Relaxed structures: Fm-3m LaTe(100) on Fm-3m Yb(111)

3 cells of LaTe(100) on 5 of Yb(111), with [001] along [1-21]; the film is strained by +1.3% and −2.5% in the plane and +0.4% along its normal. The learned potential PET-MAD placed the film on the substrate, for up to three pairs of terminations. DFT then relaxed up to 6 Å on each side of the interface, with the rest of the substrate held and the rest of the film rigid, and the same atoms of each slab alone.

The interface (12 La, 12 Te and 20 Yb atoms), relaxed in r2SCAN+rVV10:
44
Lattice="0 6.5518 0 -9.4567 -3.2759 0 0 0 35.84" pbc="T T F"
Yb -7.567 0.013 6.708
Yb -3.784 0.013 6.708
Yb -0.001 0.013 6.708
Yb -5.675 3.289 6.708
Yb -1.893 3.289 6.708
Yb -7.563 -2.18 9.868
Yb -9.455 1.096 9.868
Yb -5.672 1.096 9.868
Yb -1.889 1.096 9.868
Yb -3.781 4.372 9.868
Yb -3.788 2.2 12.817
Yb -5.688 -1.108 12.858
Yb -7.547 2.161 12.925
Yb -0.031 2.162 12.925
Yb -1.893 5.442 12.858
Yb -3.8 0.146 15.755
Yb -7.613 -0.141 15.875
Yb -9.441 3.127 15.862
Yb -5.642 3.312 15.917
Yb -1.95 3.3 15.926
Te -3.755 1.844 18.549
Te -6.919 -1.727 18.648
Te -0.59 4.804 18.644
La -3.755 5.118 19.046
La -0.615 1.531 19.078
La -6.894 1.554 19.081
La -3.758 1.588 21.927
La -6.902 -1.614 21.967
La -0.6 4.943 21.967
Te -6.905 1.663 22.23
Te -0.604 1.667 22.223
Te -3.75 4.861 22.206
Te -6.905 -1.638 25.264
Te -3.752 1.638 25.264
Te -0.6 4.914 25.264
La -6.906 1.638 25.437
La -0.601 1.638 25.437
La -3.753 4.914 25.437
La -6.909 -1.632 28.346
La -3.756 1.644 28.346
La -0.604 4.92 28.346
Te -6.908 1.643 28.781
Te -0.603 1.643 28.781
Te -3.755 4.919 28.781

The strained slab of Fm-3m LaTe(100) alone (12 La and 12 Te atoms), relaxed in r2SCAN+rVV10:
24
Lattice="0 6.5518 0 -9.4567 -3.2759 0 0 0 24" pbc="T T F"
Te -6.906 -1.642 6.904
Te -3.754 1.634 6.904
Te -0.601 4.91 6.904
La -6.906 1.634 7.366
La -0.601 1.634 7.366
La -3.754 4.91 7.366
La -6.905 -1.643 10.228
La -3.752 1.633 10.228
La -0.6 4.909 10.228
Te -6.905 1.632 10.494
Te -0.6 1.633 10.494
Te -3.752 4.908 10.494
Te -6.906 -1.641 13.539
Te -3.754 1.635 13.539
Te -0.601 4.911 13.539
La -6.907 1.635 13.712
La -0.602 1.635 13.712
La -3.755 4.911 13.712
La -6.91 -1.635 16.62
La -3.757 1.641 16.62
La -0.605 4.917 16.62
Te -6.909 1.64 17.055
Te -0.604 1.64 17.055
Te -3.756 4.916 17.055
